Relaxed structures from a DFT study of the reaction Ge2H6(g) → GeH3* + GeH3* (dissociative adsorption) at two bonded surface atoms (bare Ge and bare Ge) on otherwise H-covered Ge(110)

They can include metastable forms and reference structures, such as a clean host or a free molecule. Learned potentials proposed many of the starting structures, and made any amorphous part.

A slab (Ge62H28), relaxed in r2SCAN+rVV10 with the first 24 atoms held:
90
Lattice="12.0007 0 0 0 11.3144 0 0 0 27.5" pbc="T T F"
H 0 0.889 6
H 4 0.889 6
H 8.001 0.889 6
H 2 3.354 6
H 6 3.354 6
H 10.001 3.354 6
H 0 6.546 6
H 4 6.546 6
H 8.001 6.546 6
H 2 9.011 6
H 6 9.011 6
H 10.001 9.011 6
Ge 0 0 7.257
Ge 4 0 7.257
Ge 8.001 0 7.257
Ge 2 4.243 7.257
Ge 6 4.243 7.257
Ge 10.001 4.243 7.257
Ge 0 5.657 7.257
Ge 4 5.657 7.257
Ge 8.001 5.657 7.257
Ge 2 9.9 7.257
Ge 6 9.9 7.257
Ge 10.001 9.9 7.257
Ge 4.005 1.414 9.236
Ge 7.994 1.412 9.24
Ge 11.998 1.414 9.237
Ge 1.999 2.818 9.227
Ge 5.999 2.832 9.236
Ge 9.997 2.826 9.236
Ge 0.001 7.076 9.233
Ge 4.001 7.071 9.244
Ge 8.001 7.073 9.237
Ge 2.003 8.485 9.236
Ge 6.001 8.483 9.235
Ge 10 8.487 9.237
Ge 0.007 -0.001 11.229
Ge 7.989 -0.001 11.237
Ge 5.996 4.243 11.228
Ge 9.997 4.247 11.223
Ge 2.008 4.257 11.203
Ge 7.995 5.66 11.229
Ge 11.999 5.662 11.225
Ge 2.007 9.896 11.231
Ge 5.995 9.877 11.24
Ge 9.997 9.908 11.227
Ge 4.007 11.308 11.224
Ge 4.004 5.671 11.253
Ge 4.032 1.413 13.21
Ge 7.987 1.425 13.225
Ge 11.995 1.423 13.221
Ge 2.021 2.807 13.192
Ge 9.997 2.829 13.211
Ge 6.002 2.865 13.241
Ge 7.992 7.059 13.232
Ge 11.998 7.103 13.201
Ge 5.97 8.446 13.233
Ge 2.021 8.482 13.226
Ge 9.979 8.489 13.213
Ge 3.969 6.992 13.323
Ge 2.191 4.545 14.904
Ge 5.913 4.321 15.199
Ge 10.009 4.255 15.18
Ge 0.018 5.636 15.161
Ge 7.988 5.616 15.197
Ge 2 9.923 15.195
Ge 5.998 9.899 15.19
Ge 9.991 9.916 15.184
Ge 4.008 11.299 15.184
Ge 7.99 11.298 15.189
Ge 11.993 11.298 15.185
Ge 4.069 5.952 15.629
H 2.046 3.186 16.349
H 4.03 0.892 16.433
H 11.966 0.883 16.439
H 6.028 3.363 16.412
H 10.043 3.358 16.435
H 0.073 6.525 16.42
H 8.031 6.534 16.437
H 10.003 9.022 16.44
H 7.987 0.867 16.452
H 1.996 9.038 16.457
H 5.995 9.029 16.461
Ge 1.769 2.997 17.893
H 0.283 3.293 18.059
H 2.046 1.521 18.151
H 4.623 4.379 18.613
H 2.69 5.909 19.025
Ge 3.197 4.481 19.128
H 3.147 4.025 20.584

A slab (Ge62H28), relaxed in r2SCAN+rVV10 with the first 24 atoms held:
90
Lattice="12.0007 0 0 0 11.3144 0 0 0 27.5" pbc="T T F"
H 0 0.889 6
H 4 0.889 6
H 8.001 0.889 6
H 2 3.354 6
H 6 3.354 6
H 10.001 3.354 6
H 0 6.546 6
H 4 6.546 6
H 8.001 6.546 6
H 2 9.011 6
H 6 9.011 6
H 10.001 9.011 6
Ge 0 0 7.257
Ge 4 0 7.257
Ge 8.001 0 7.257
Ge 2 4.243 7.257
Ge 6 4.243 7.257
Ge 10.001 4.243 7.257
Ge 0 5.657 7.257
Ge 4 5.657 7.257
Ge 8.001 5.657 7.257
Ge 2 9.9 7.257
Ge 6 9.9 7.257
Ge 10.001 9.9 7.257
Ge 4.006 1.414 9.236
Ge 7.993 1.412 9.24
Ge 11.998 1.414 9.237
Ge 2 2.818 9.228
Ge 6 2.832 9.237
Ge 9.997 2.825 9.237
Ge 0.001 7.078 9.229
Ge 4.002 7.07 9.246
Ge 8.001 7.073 9.237
Ge 2.004 8.485 9.236
Ge 6 8.483 9.237
Ge 9.999 8.488 9.237
Ge 0.008 0 11.231
Ge 7.989 0.001 11.238
Ge 5.996 4.243 11.23
Ge 9.996 4.247 11.223
Ge 2.009 4.258 11.204
Ge 7.995 5.661 11.23
Ge 11.998 5.661 11.215
Ge 2.009 9.898 11.23
Ge 5.995 9.878 11.242
Ge 9.997 9.91 11.226
Ge 4.008 11.31 11.225
Ge 4.006 5.673 11.258
Ge 4.032 1.415 13.214
Ge 7.988 1.426 13.227
Ge 11.995 1.422 13.225
Ge 2.02 2.808 13.194
Ge 9.998 2.83 13.214
Ge 6.004 2.866 13.244
Ge 7.994 7.062 13.233
Ge 11.997 7.107 13.182
Ge 5.972 8.449 13.237
Ge 2.022 8.481 13.22
Ge 9.979 8.493 13.212
Ge 3.972 6.993 13.33
Ge 2.187 4.553 14.9
Ge 0.014 5.65 15.141
Ge 5.917 4.322 15.203
Ge 10.012 4.261 15.18
Ge 7.989 5.62 15.199
Ge 1.997 9.916 15.192
Ge 6 9.903 15.194
Ge 9.993 9.917 15.186
Ge 4.003 11.294 15.185
Ge 7.992 11.3 15.191
Ge 11.996 11.298 15.189
Ge 4.069 5.95 15.642
H 1.92 3.184 16.346
H 4.011 0.884 16.437
H 11.979 0.879 16.445
H 6.045 3.363 16.412
H 10.065 3.372 16.44
H 8.033 6.538 16.439
H 0.06 6.564 16.382
H 10.003 9.022 16.441
H 7.993 0.87 16.453
H 1.995 9.029 16.452
H 5.998 9.031 16.464
Ge 2.281 3.115 17.883
H 3.796 3.247 17.932
H 1.847 1.715 18.31
H 1.661 6.229 18.582
H 11.63 4.785 18.729
Ge 1.12 4.88 19.023
H 1.354 4.692 20.517

A slab (Ge62H28), relaxed in r2SCAN+rVV10 with the first 24 atoms held:
90
Lattice="12.0007 0 0 0 11.3144 0 0 0 27.5" pbc="T T F"
H 0 0.889 6
H 4 0.889 6
H 8.001 0.889 6
H 2 3.354 6
H 6 3.354 6
H 10.001 3.354 6
H 0 6.546 6
H 4 6.546 6
H 8.001 6.546 6
H 2 9.011 6
H 6 9.011 6
H 10.001 9.011 6
Ge 0 0 7.257
Ge 4 0 7.257
Ge 8.001 0 7.257
Ge 2 4.243 7.257
Ge 6 4.243 7.257
Ge 10.001 4.243 7.257
Ge 0 5.657 7.257
Ge 4 5.657 7.257
Ge 8.001 5.657 7.257
Ge 2 9.9 7.257
Ge 6 9.9 7.257
Ge 10.001 9.9 7.257
Ge 4.006 1.414 9.236
Ge 7.993 1.412 9.24
Ge 11.998 1.414 9.237
Ge 2 2.818 9.228
Ge 6 2.832 9.237
Ge 9.996 2.825 9.237
Ge 0.001 7.078 9.229
Ge 4.002 7.07 9.246
Ge 8.001 7.072 9.237
Ge 2.004 8.485 9.236
Ge 6 8.483 9.237
Ge 9.999 8.487 9.237
Ge 0.007 0 11.231
Ge 7.99 0.001 11.238
Ge 5.995 4.243 11.23
Ge 9.996 4.246 11.224
Ge 2.01 4.257 11.204
Ge 7.995 5.66 11.23
Ge 11.998 5.659 11.214
Ge 2.008 9.898 11.229
Ge 5.995 9.877 11.242
Ge 9.997 9.91 11.225
Ge 4.008 11.31 11.225
Ge 4.006 5.673 11.259
Ge 4.033 1.414 13.214
Ge 7.989 1.427 13.227
Ge 11.996 1.422 13.225
Ge 2.02 2.806 13.193
Ge 9.999 2.831 13.217
Ge 6.004 2.866 13.245
Ge 7.994 7.061 13.233
Ge 11.997 7.106 13.18
Ge 5.972 8.449 13.237
Ge 2.022 8.479 13.218
Ge 9.979 8.492 13.212
Ge 3.973 6.993 13.332
Ge 2.185 4.55 14.902
Ge 0.012 5.651 15.14
Ge 5.914 4.323 15.203
Ge 10.011 4.262 15.185
Ge 7.987 5.621 15.2
Ge 1.997 9.914 15.19
Ge 6.003 9.903 15.193
Ge 9.993 9.917 15.185
Ge 4.004 11.292 15.184
Ge 7.994 11.301 15.19
Ge 11.997 11.296 15.189
Ge 4.066 5.95 15.644
H 1.909 3.19 16.341
H 4.01 0.882 16.436
H 11.98 0.879 16.444
H 6.044 3.364 16.413
H 10.066 3.374 16.446
H 8.029 6.542 16.437
H 0.06 6.567 16.378
H 1.996 9.025 16.449
H 10.002 9.021 16.44
H 7.993 0.871 16.453
H 6.005 9.032 16.463
Ge 2.282 3.129 17.879
H 3.799 3.241 17.919
H 1.831 1.738 18.313
H 1.654 6.257 18.531
H 11.645 4.788 18.75
Ge 1.138 4.911 19.009
H 1.409 4.753 20.501

A slab (Ge62H28), relaxed in r2SCAN+rVV10 with the first 24 atoms held:
90
Lattice="12.0007 0 0 0 11.3144 0 0 0 27.5" pbc="T T F"
H 0 0.889 6
H 4 0.889 6
H 8.001 0.889 6
H 2 3.354 6
H 6 3.354 6
H 10.001 3.354 6
H 0 6.546 6
H 4 6.546 6
H 8.001 6.546 6
H 2 9.011 6
H 6 9.011 6
H 10.001 9.011 6
Ge 0 0 7.257
Ge 4 0 7.257
Ge 8.001 0 7.257
Ge 2 4.243 7.257
Ge 6 4.243 7.257
Ge 10.001 4.243 7.257
Ge 0 5.657 7.257
Ge 4 5.657 7.257
Ge 8.001 5.657 7.257
Ge 2 9.9 7.257
Ge 6 9.9 7.257
Ge 10.001 9.9 7.257
Ge 0.001 1.417 9.234
Ge 3.999 1.415 9.237
Ge 7.999 1.419 9.233
Ge 2.002 2.83 9.243
Ge 5.996 2.829 9.236
Ge 10.002 2.828 9.234
Ge 0.004 7.072 9.236
Ge 3.998 7.069 9.243
Ge 7.998 7.073 9.234
Ge 2.001 8.485 9.237
Ge 5.998 8.483 9.234
Ge 10.001 8.481 9.233
Ge 8.001 0.002 11.22
Ge 11.998 0 11.221
Ge 2.003 4.236 11.248
Ge 5.993 4.241 11.229
Ge 10.004 4.25 11.22
Ge 0.007 5.659 11.229
Ge 3.996 5.664 11.248
Ge 7.997 5.65 11.219
Ge 1.999 9.901 11.229
Ge 6.002 9.9 11.221
Ge 9.998 9.898 11.22
Ge 4 11.313 11.229
Ge 4.006 1.395 13.235
Ge 8.008 1.426 13.205
Ge 11.987 1.417 13.21
Ge 2.001 2.805 13.243
Ge 5.998 2.823 13.218
Ge 10.001 2.844 13.212
Ge 0.001 7.078 13.218
Ge 3.998 7.094 13.244
Ge 7.999 7.056 13.212
Ge 1.994 8.505 13.235
Ge 6.013 8.482 13.209
Ge 9.992 8.474 13.205
Ge 8.014 0 15.17
Ge 2.007 4.238 15.218
Ge 5.985 4.258 15.184
Ge 10.006 4.264 15.192
Ge 0.014 5.642 15.182
Ge 7.994 5.635 15.192
Ge 3.99 5.662 15.22
Ge 1.977 9.943 15.211
Ge 6.04 9.91 15.173
Ge 9.987 9.899 15.17
Ge 4.025 11.27 15.21
Ge 11.963 11.304 15.175
H 8.017 0.885 16.431
H 11.882 0.882 16.425
H 5.981 3.37 16.444
H 10.013 3.358 16.439
H 0.018 6.53 16.443
H 7.988 6.541 16.439
H 6.12 9.02 16.424
H 9.983 9.015 16.432
H 4.093 0.859 16.454
H 1.914 9.039 16.455
H 1.923 1.629 17.337
Ge 2.041 3.145 17.396
Ge 3.938 6.751 17.399
H 4.114 8.262 17.351
H 3.356 3.498 18.093
H 2.592 6.444 18.057
H 0.886 3.693 18.234
H 5.049 6.157 18.265

A slab (Ge62H28), relaxed in r2SCAN+rVV10 with the first 24 atoms held:
90
Lattice="12.0007 0 0 0 11.3144 0 0 0 27.5" pbc="T T F"
H 0 0.889 6
H 4 0.889 6
H 8.001 0.889 6
H 2 3.354 6
H 6 3.354 6
H 10.001 3.354 6
H 0 6.546 6
H 4 6.546 6
H 8.001 6.546 6
H 2 9.011 6
H 6 9.011 6
H 10.001 9.011 6
Ge 0 0 7.257
Ge 4 0 7.257
Ge 8.001 0 7.257
Ge 2 4.243 7.257
Ge 6 4.243 7.257
Ge 10.001 4.243 7.257
Ge 0 5.657 7.257
Ge 4 5.657 7.257
Ge 8.001 5.657 7.257
Ge 2 9.9 7.257
Ge 6 9.9 7.257
Ge 10.001 9.9 7.257
Ge 0.002 1.417 9.234
Ge 3.998 1.415 9.235
Ge 8 1.418 9.234
Ge 2.002 2.832 9.244
Ge 5.996 2.828 9.234
Ge 10.002 2.828 9.235
Ge 0.003 7.072 9.236
Ge 3.998 7.068 9.246
Ge 7.999 7.074 9.233
Ge 2.001 8.484 9.237
Ge 5.998 8.483 9.234
Ge 10.002 8.481 9.232
Ge -0.001 -0.001 11.222
Ge 2 4.241 11.249
Ge 5.994 4.243 11.224
Ge 10.001 4.251 11.221
Ge 0.004 5.66 11.229
Ge 7.994 5.653 11.218
Ge 1.999 9.897 11.229
Ge 6.002 9.9 11.223
Ge 10.002 9.894 11.22
Ge 3.999 11.312 11.224
Ge 8.004 11.313 11.219
Ge 3.997 5.665 11.256
Ge 4.003 1.409 13.217
Ge 8.011 1.422 13.202
Ge 11.988 1.417 13.211
Ge 2 2.813 13.244
Ge 6.004 2.819 13.206
Ge 10.002 2.843 13.212
Ge 0.003 7.07 13.224
Ge 7.995 7.058 13.213
Ge 1.994 8.499 13.235
Ge 6.01 8.492 13.219
Ge 9.992 8.466 13.203
Ge 4.003 7.095 13.257
Ge 8.008 0.002 15.172
Ge 2.018 4.232 15.233
Ge 5.996 4.244 15.173
Ge 10.009 4.262 15.193
Ge 0.02 5.634 15.194
Ge 7.997 5.632 15.188
Ge 4.006 5.653 15.232
Ge 1.975 9.948 15.198
Ge 6.014 9.937 15.175
Ge 9.975 9.89 15.165
Ge 4.002 11.298 15.189
Ge 11.95 11.291 15.167
H 4.038 0.883 16.438
H 8.026 0.89 16.43
H 11.863 0.859 16.421
H 6.006 3.349 16.429
H 10.009 3.354 16.439
H 7.986 6.535 16.437
H 9.974 9.008 16.428
H 6.054 9.061 16.436
H 0.021 6.528 16.451
H 1.952 9.059 16.453
Ge 2.141 3.139 17.406
H 1.486 1.766 17.461
Ge 4.087 6.634 17.456
H 5.348 7.462 17.669
H 3.606 2.994 17.809
H 2.864 7.487 17.774
H 1.45 4.058 18.414
H 4.125 5.46 18.432

A slab (Ge62H28), relaxed in r2SCAN+rVV10 with the first 24 atoms held:
90
Lattice="12.0007 0 0 0 11.3144 0 0 0 27.5" pbc="T T F"
H 0 0.889 6
H 4 0.889 6
H 8.001 0.889 6
H 2 3.354 6
H 6 3.354 6
H 10.001 3.354 6
H 0 6.546 6
H 4 6.546 6
H 8.001 6.546 6
H 2 9.011 6
H 6 9.011 6
H 10.001 9.011 6
Ge 0 0 7.257
Ge 4 0 7.257
Ge 8.001 0 7.257
Ge 2 4.243 7.257
Ge 6 4.243 7.257
Ge 10.001 4.243 7.257
Ge 0 5.657 7.257
Ge 4 5.657 7.257
Ge 8.001 5.657 7.257
Ge 2 9.9 7.257
Ge 6 9.9 7.257
Ge 10.001 9.9 7.257
Ge 0 1.417 9.234
Ge 3.997 1.415 9.238
Ge 7.998 1.419 9.234
Ge 2 2.83 9.243
Ge 5.995 2.828 9.236
Ge 10.001 2.827 9.235
Ge 0.001 7.071 9.237
Ge 3.996 7.07 9.243
Ge 7.996 7.072 9.235
Ge 1.998 8.486 9.238
Ge 5.996 8.483 9.234
Ge 9.999 8.481 9.234
Ge 7.998 0.003 11.223
Ge 11.994 0.001 11.222
Ge 2.001 4.236 11.248
Ge 5.99 4.24 11.231
Ge 10 4.249 11.221
Ge 7.994 5.649 11.219
Ge 0.003 5.659 11.231
Ge 3.993 5.663 11.248
Ge 1.995 9.902 11.23
Ge 5.998 9.9 11.223
Ge 9.994 9.898 11.221
Ge 3.996 11.313 11.23
Ge 4 1.393 13.238
Ge 8.003 1.426 13.209
Ge 11.981 1.42 13.21
Ge 1.996 2.807 13.244
Ge 5.992 2.821 13.22
Ge 9.995 2.846 13.216
Ge 3.992 7.09 13.245
Ge 7.995 7.057 13.211
Ge 11.997 7.078 13.22
Ge 1.989 8.505 13.237
Ge 6.007 8.479 13.209
Ge 9.988 8.475 13.206
Ge 2 4.236 15.223
Ge 5.98 4.258 15.184
Ge 10 4.268 15.197
Ge 0.008 5.645 15.186
Ge 7.987 5.639 15.192
Ge 3.985 5.661 15.224
Ge 1.967 9.945 15.211
Ge 6.035 9.903 15.174
Ge 9.981 9.9 15.173
Ge 4.022 11.266 15.213
Ge 8.006 11.313 15.173
Ge 11.955 11.307 15.174
H 8.002 0.881 16.436
H 11.875 0.885 16.424
H 5.977 3.369 16.445
H 10.002 3.361 16.443
H 0.016 6.533 16.447
H 7.979 6.546 16.437
H 6.115 9.01 16.423
H 9.979 9.015 16.435
H 4.097 0.857 16.455
H 1.892 9.041 16.455
H 2.001 1.598 17.31
H 4.038 8.294 17.322
Ge 1.999 3.119 17.388
Ge 3.962 6.776 17.391
H 2.67 6.396 18.114
H 0.762 3.566 18.165
H 3.242 3.558 18.162
H 5.144 6.268 18.213
